Relaxed surfaces of ReAlO4 (I-4m2)

Miller indices refer to the conventional cell with roughly a = 3.8 Å, c = 9.4 Å. A slab's termination, or an adsorbate's site, needn't be the most stable one. Unless it was free, the lattice is the bulk crystal's, which may come from another functional.

A (110) slab (16 Al, 64 O and 16 Re atoms), relaxed in r2SCAN:
96
Lattice="5.305 0 0 0 18.9158 0 0 0 25.1301" pbc="T T F"
O 0.281 6.616 7.306
O 0.283 16.074 7.307
O 4.818 3.286 7.459
O 4.816 12.745 7.458
O 2.928 5.262 7.7
O 2.929 14.724 7.702
Re 4.705 5.08 7.817
Re 4.706 14.539 7.818
O 4.124 0.611 8.637
O 4.12 10.07 8.636
O 1.324 8.986 8.65
O 1.325 18.444 8.655
Al 1.162 7.113 8.837
Al 4.163 11.827 8.849
Al 1.164 16.572 8.838
Al 4.165 2.368 8.85
O 0.817 5.212 9.135
O 0.818 14.67 9.136
O 2.738 2.908 9.691
Re 2.736 4.941 9.686
O 2.737 12.366 9.691
Re 2.736 14.399 9.687
Re 0.132 0.127 9.827
O 2.641 6.917 9.833
Re 0.133 9.587 9.822
O 2.642 16.375 9.837
O 0.208 2.096 9.964
O 5.213 7.625 9.954
O 0.208 11.554 9.962
O 5.213 17.081 9.954
O 4.098 5.298 11.063
O 4.1 14.753 11.065
O 1.437 0.578 11.239
Al 3.95 7.232 11.224
O 4.09 9.176 11.193
O 1.432 10.036 11.241
Al 3.952 16.688 11.228
O 4.095 18.633 11.196
Al 1.55 2.517 11.252
O 1.644 4.404 11.29
Al 1.549 11.975 11.251
O 1.642 13.864 11.291
Re 0.151 4.887 12.418
Re 0.151 14.343 12.422
O 2.882 2.131 12.456
O 0.229 2.902 12.544
O 0.002 6.859 12.512
O 2.655 7.631 12.485
O 2.881 11.59 12.455
O 0.229 12.358 12.545
O 0.002 16.317 12.515
O 2.655 17.089 12.487
Re 2.803 0.145 12.581
Re 2.804 9.605 12.577
O 4.295 0.628 13.71
Al 4.202 2.516 13.748
O 4.293 10.084 13.71
Al 4.201 11.973 13.748
O 4.089 4.454 13.761
O 1.442 5.316 13.804
Al 1.298 7.26 13.772
O 4.084 13.913 13.758
O 1.437 14.772 13.807
Al 1.297 16.716 13.775
O 1.446 9.195 13.934
O 1.445 18.651 13.936
O 2.86 2.937 15.036
O 2.559 6.867 15.045
O 2.859 12.394 15.037
O 2.559 16.323 15.045
Re 2.783 4.905 15.172
O 5.294 7.574 15.163
Re 2.785 14.361 15.177
O 5.293 17.031 15.166
Re 0.083 0.091 15.314
O 0.085 2.124 15.309
Re 0.083 9.549 15.312
O 0.084 11.581 15.308
O 3.47 9.278 15.864
O 3.469 18.736 15.865
Al 1.511 2.664 16.149
Al 3.816 7.376 16.161
Al 1.509 12.122 16.15
Al 3.814 16.835 16.163
O 3.976 5.504 16.345
O 3.975 14.962 16.349
O 1.47 4.422 16.362
O 1.466 13.878 16.363
Re 2.053 9.409 17.181
Re 2.052 18.868 17.182
O 0.276 9.224 17.297
O 0.274 18.686 17.3
O 2.165 1.747 17.54
O 2.163 11.203 17.541
O 2.935 7.874 17.693
O 2.932 17.332 17.694

A (110) slab (16 Al, 64 O and 16 Re atoms), relaxed in r2SCAN with the first 48 atoms held:
96
Lattice="5.305 0 0 0 18.9158 0 0 0 23.8038" pbc="T T F"
Re 2.653 0 9.913
O 2.653 1.975 9.913
O 0 2.754 9.913
Re 0 4.729 9.913
O 0 6.704 9.913
O 2.653 7.483 9.913
Re 2.653 9.458 9.913
O 2.653 11.433 9.913
O 0 12.211 9.913
Re 0 14.187 9.913
O 0 16.162 9.913
O 2.653 16.94 9.913
O 3.979 0.45 11.239
Al 3.979 2.364 11.239
O 3.979 4.279 11.239
O 1.326 5.179 11.239
Al 1.326 7.093 11.239
O 1.326 9.008 11.239
O 3.979 9.908 11.239
Al 3.979 11.822 11.239
O 3.979 13.737 11.239
O 1.326 14.637 11.239
Al 1.326 16.551 11.239
O 1.326 18.466 11.239
Re 0 0 12.565
O 0 1.975 12.565
O 2.653 2.754 12.565
Re 2.653 4.729 12.565
O 2.653 6.704 12.565
O 0 7.483 12.565
Re 0 9.458 12.565
O 0 11.433 12.565
O 2.653 12.211 12.565
Re 2.653 14.187 12.565
O 2.653 16.162 12.565
O 0 16.94 12.565
O 1.326 0.45 13.891
Al 1.326 2.364 13.891
O 1.326 4.279 13.891
O 3.979 5.179 13.891
Al 3.979 7.093 13.891
O 3.979 9.008 13.891
O 1.326 9.908 13.891
Al 1.326 11.822 13.891
O 1.326 13.737 13.891
O 3.979 14.637 13.891
Al 3.979 16.551 13.891
O 3.979 18.466 13.891
O 3.579 4.584 5.778
O 0.924 9.312 5.776
O 3.583 14.04 5.78
O 0.924 18.772 5.777
O 2.112 2.568 7.134
O 4.765 7.297 7.134
O 2.112 12.026 7.134
O 4.764 16.755 7.134
Re 2.838 4.214 7.237
Re 0.185 8.943 7.237
Re 2.839 13.671 7.238
Re 0.185 18.401 7.237
O 1.184 0.476 8.53
O 3.838 5.205 8.531
O 1.184 9.934 8.53
O 3.838 14.662 8.531
O 1.375 4.341 8.629
O 4.027 9.07 8.629
O 1.375 13.799 8.629
O 4.027 18.528 8.629
Al 1.343 2.362 8.804
Al 3.996 7.092 8.804
Al 1.343 11.82 8.804
Al 3.996 16.55 8.804
O 0.04 2.727 15.146
O 0.041 12.186 15.146
O 2.695 16.914 15.149
O 2.511 2.002 15.229
O 5.169 6.728 15.225
O 2.697 7.455 15.15
O 2.512 11.459 15.228
O 5.168 16.187 15.226
Re 5.259 4.715 15.391
Re 2.606 9.444 15.391
Re 5.259 14.173 15.39
Re 2.605 18.903 15.391
Al 3.963 2.337 16.11
Al 1.312 7.065 16.11
Al 3.963 11.795 16.109
Al 1.312 16.524 16.11
O 3.948 0.596 16.524
O 1.294 5.325 16.527
O 3.948 10.055 16.524
O 1.295 14.783 16.526
O 4.032 4.066 16.615
O 1.377 8.795 16.614
O 4.032 13.525 16.614
O 1.379 18.252 16.616

A (211) slab (14 Al, 56 O and 14 Re atoms), relaxed in r2SCAN with the first 36 atoms held:
84
Lattice="8.388 0 0 -3.3552 9.6055 0 0 0 26.3491" pbc="T T F"
O 5.872 1.029 10.83
O 0 5.832 10.83
Re 1.678 0.586 10.909
Re 4.194 5.389 10.909
O 4.194 3.444 11.254
O -1.678 8.247 11.254
O 0 0.289 11.813
O 2.516 5.092 11.813
Al 2.516 3.207 12.147
Al 5.033 8.01 12.147
O 6.71 2.824 12.215
O 0.839 7.627 12.215
O 2.516 1.322 12.482
O 5.033 6.125 12.482
Re 6.71 0.879 12.56
Re 0.839 5.682 12.56
O 0.839 3.737 12.905
O 3.355 8.539 12.905
O 5.033 0.582 13.465
O -0.839 5.385 13.465
Al -0.839 3.5 13.799
Al 1.678 8.303 13.799
O 3.355 3.117 13.867
O -2.516 7.92 13.867
O 7.549 1.615 14.134
O 1.678 6.418 14.134
Re 3.355 1.172 14.212
Re 5.872 5.975 14.212
O 5.872 4.03 14.557
O 0 8.832 14.557
O 1.678 0.875 15.117
O 4.194 5.678 15.117
O 0 3.41 15.519
Al 4.194 3.793 15.451
O 2.516 8.213 15.519
Al -1.678 8.596 15.451
O 5.589 0.173 7.356
O -0.282 4.976 7.356
O -0.434 1.908 7.457
O 2.082 6.711 7.458
Re 7.42 0.308 7.943
Re 1.549 5.111 7.943
O 1.844 3.353 8.07
O 4.361 8.155 8.07
O 4.946 2.297 9.028
O -0.926 7.1 9.028
Re 5.068 0.501 9.105
Al 0.624 2.476 9.078
Re -0.804 5.303 9.105
Al 3.14 7.279 9.078
O 0.644 0.662 9.227
O 3.16 5.465 9.227
O -0.827 3.341 9.634
O 1.689 8.144 9.634
O 3.316 0.099 10.044
O 5.833 4.902 10.043
Al 5.887 3.007 10.543
Al 0.015 7.81 10.543
O 1.641 2.535 10.593
O 4.157 7.338 10.593
O 4.17 1.873 15.851
O -1.702 6.676 15.851
Re 0.054 1.475 15.971
Re 2.571 6.278 15.971
O 2.539 4.344 16.319
O 5.055 9.146 16.319
O 6.663 1.207 16.705
O 0.792 6.01 16.705
Al 0.824 4.074 16.912
Al 3.34 8.877 16.912
O 5.047 3.724 17.135
O -0.824 8.527 17.135
O 0.861 2.238 17.386
O 3.378 7.04 17.386
Re 5.048 1.811 17.671
Re -0.824 6.614 17.671
O -0.474 4.56 18.066
O 2.043 9.362 18.066
Al 6.221 4.237 18.361
Al 0.35 9.04 18.361
O 3.517 1.228 18.483
O 6.033 6.031 18.484
O 6.022 2.611 19.06
O 0.15 7.414 19.06

A (101) slab (6 Al, 24 O and 6 Re atoms), relaxed in r2SCAN with the first 12 atoms held:
36
Lattice="3.7512 0 0 0 10.1747 0 0 0 23.7997" pbc="T T F"
O 1.876 1.868 10.747
O 0 6.955 10.747
Re 1.876 3.704 11.475
Re 0 8.792 11.475
O 0 4.123 11.641
O 1.876 9.21 11.641
O 0 0.453 12.204
O 1.876 5.541 12.204
Al 1.876 0.815 12.347
Al 0 5.902 12.347
O 1.876 2.594 13.053
O 0 7.682 13.053
O 1.876 3.477 7.298
O 0 8.565 7.298
Re 0 0.044 8.034
O 1.876 0.483 8.038
Re 1.876 5.131 8.035
O 0 5.57 8.038
O 0 1.956 8.624
O 1.876 7.043 8.624
Al 1.876 2.259 8.86
Al 0 7.347 8.86
O 1.876 3.99 9.583
O 0 9.077 9.583
O 1.876 0.449 14.125
O 0 5.537 14.125
Re 1.876 2.266 15.048
Re 0 7.353 15.048
O 0 2.733 15.093
O 1.876 7.82 15.093
Al 0 4.558 15.575
Al 1.876 9.646 15.574
O 1.876 4.099 15.773
O 0 9.186 15.773
O 1.876 1.095 16.444
O 0 6.182 16.444

A (112) slab (10 Al, 40 O and 10 Re atoms, net moment 0.5 μB), relaxed in r2SCAN with the first 24 atoms held:
60
Lattice="5.305 0 0 0 10.8441 0 0 0 26.1171" pbc="T T F"
Re 2.653 1.529 10.95
Al 1.326 4.24 10.95
Re 2.653 6.951 10.95
Al 1.326 9.662 10.95
O 1.326 0.488 11.887
O 2.653 3.252 11.917
O 1.326 5.91 11.887
O 2.653 8.674 11.917
O 3.979 1.273 12.327
O 0 3.931 12.298
O 3.979 6.695 12.327
O 0 9.353 12.298
Re 0 0.232 13.264
Al 3.979 2.943 13.264
Re 0 5.654 13.264
Al 3.979 8.365 13.264
O 0 1.954 14.23
O 3.979 4.612 14.2
O 0 7.376 14.23
O 3.979 10.034 14.2
O 2.653 2.633 14.611
O 1.326 5.398 14.641
O 2.653 8.055 14.611
O 1.326 10.82 14.641
O 1.387 3.353 7.337
O 1.384 8.768 7.339
O 5.132 1.249 7.765
O 4.117 3.969 7.776
O 5.126 6.671 7.762
O 4.115 9.394 7.775
Re 0.136 2.921 8.375
Re 0.131 8.341 8.377
Al 4.13 0.076 8.909
Al 4.131 5.502 8.91
O 3.97 1.807 9.685
O 0.086 4.52 9.663
O 3.973 7.242 9.684
O 0.083 9.94 9.666
O 1.272 2.527 9.929
O 2.65 5.202 9.935
O 1.274 7.948 9.929
O 2.645 10.626 9.936
Al 1.404 7.019 15.417
Al 1.353 1.628 15.517
Re 2.948 4.191 15.822
Re 2.907 9.679 15.812
O 2.807 6.006 16.489
O 2.601 0.671 16.58
O 1.354 3.545 16.642
O 5.253 1.63 16.723
O 0.189 7.151 16.734
O 1.125 9.381 16.734
Re 4.695 3.499 17.276
Re 4.714 9.05 17.333
Al 4.177 6.377 17.546
Al 3.933 0.936 17.65
O 4.87 4.976 18.324
O 3.681 2.516 18.421
O 3.79 7.863 18.388
O 4.55 10.429 18.541
